Relaxed structures: Zn0.6875Mg0.3125Se/ZnS0.5Te0.5 on GaAs(001)

Each layer is strained to the substrate's lattice, and an alloy is one quasirandom cell.

A superlattice of the two layers (Mg6S14Se24Te10Zn42), relaxed in r2SCAN:
96
Lattice="7.9917 0 0 0 7.9917 0 0 0 34.9147" pbc="T T T"
Zn 7.98 3.982 0.605
Zn 7.956 7.983 0.625
Zn 3.998 3.873 0.709
Mg 4.029 0.19 0.8
Se 1.966 3.955 2.106
Se 6.02 3.968 2.132
Se 1.898 7.987 2.15
Se 6.098 7.99 2.219
Zn 1.974 5.968 3.544
Zn 1.94 1.978 3.581
Zn 6.054 2 3.611
Zn 6.021 5.964 3.6
Se 3.988 1.944 4.952
Se 3.978 6.029 4.972
Se 0.013 1.994 5.085
Se 0.024 5.958 5.056
Zn 3.98 0.007 6.458
Zn 0.026 3.977 6.518
Mg 3.982 3.975 6.48
Zn 0.02 7.968 6.492
Se 5.989 7.975 7.897
Se 2.007 0.035 7.963
Se 1.953 3.936 8.02
Se 6.047 3.995 7.954
Zn 1.975 1.98 9.506
Mg 6.022 1.983 9.487
Mg 1.979 5.987 9.52
Mg 6.025 5.992 9.511
Se 3.947 2.041 10.977
Se 4.001 5.931 11.039
Se 0.056 1.98 11.061
Se 0.008 6 11.127
Zn 0.034 0.014 12.55
Mg 3.96 0.003 12.499
Zn 0.02 3.974 12.528
Zn 3.979 3.973 12.514
Se 6.032 0.006 13.962
Se 2.005 3.993 13.991
Se 5.989 3.984 13.952
Se 1.959 0 14.058
Zn 5.985 1.98 15.389
Zn 6.004 6.009 15.383
Zn 2.007 2.019 15.458
Zn 1.983 5.974 15.464
Se 7.963 1.989 16.826
Se 4.025 1.984 16.865
Se 4.025 6.023 16.854
Se 7.958 6.008 16.866
Zn 7.849 3.971 18.231
Zn 7.976 0.031 18.309
Zn 4.144 4.01 18.256
Zn 3.996 0.005 18.353
S 1.968 0.044 19.64
S 6.012 0.027 19.632
Te 1.984 3.99 19.706
S 6.014 3.975 19.674
Zn 6.099 6.016 20.903
Zn 6.011 1.976 21.007
Zn 1.854 6.196 21.071
Zn 1.987 1.842 21.174
S 4.052 1.923 22.393
S 7.939 1.955 22.398
S 7.923 6.07 22.4
Te 4.033 6.051 22.481
Zn 7.969 4.019 23.618
Zn 7.854 0.024 23.79
Zn 4.002 3.79 23.784
Zn 4.177 0.192 23.987
Te 1.941 3.927 25.349
Te 1.962 0.047 25.37
S 6.069 0.092 25.351
Te 6.037 3.966 25.368
Zn 5.998 6.202 26.728
Zn 6.14 1.853 26.927
Zn 2.024 5.972 26.925
Zn 1.797 1.985 27.1
S 7.91 1.924 28.483
Te 4.026 1.956 28.479
Te 7.94 6.042 28.46
Te 4.069 6.061 28.496
Zn 7.807 3.823 29.834
Zn 7.973 0.143 30.049
Zn 4.206 3.997 30.056
Zn 3.978 0.027 30.238
Te 1.938 3.964 31.349
S 6.083 3.947 31.431
S 1.924 0.076 31.452
S 6.046 0.059 31.451
Zn 6.169 5.997 32.665
Zn 6.023 2.006 32.83
Zn 1.803 6.134 32.77
Zn 1.973 1.914 32.943
Te 4.018 5.99 34.129
S 4.027 2.038 34.153
S 7.962 1.973 34.229
S 7.956 6.007 34.21
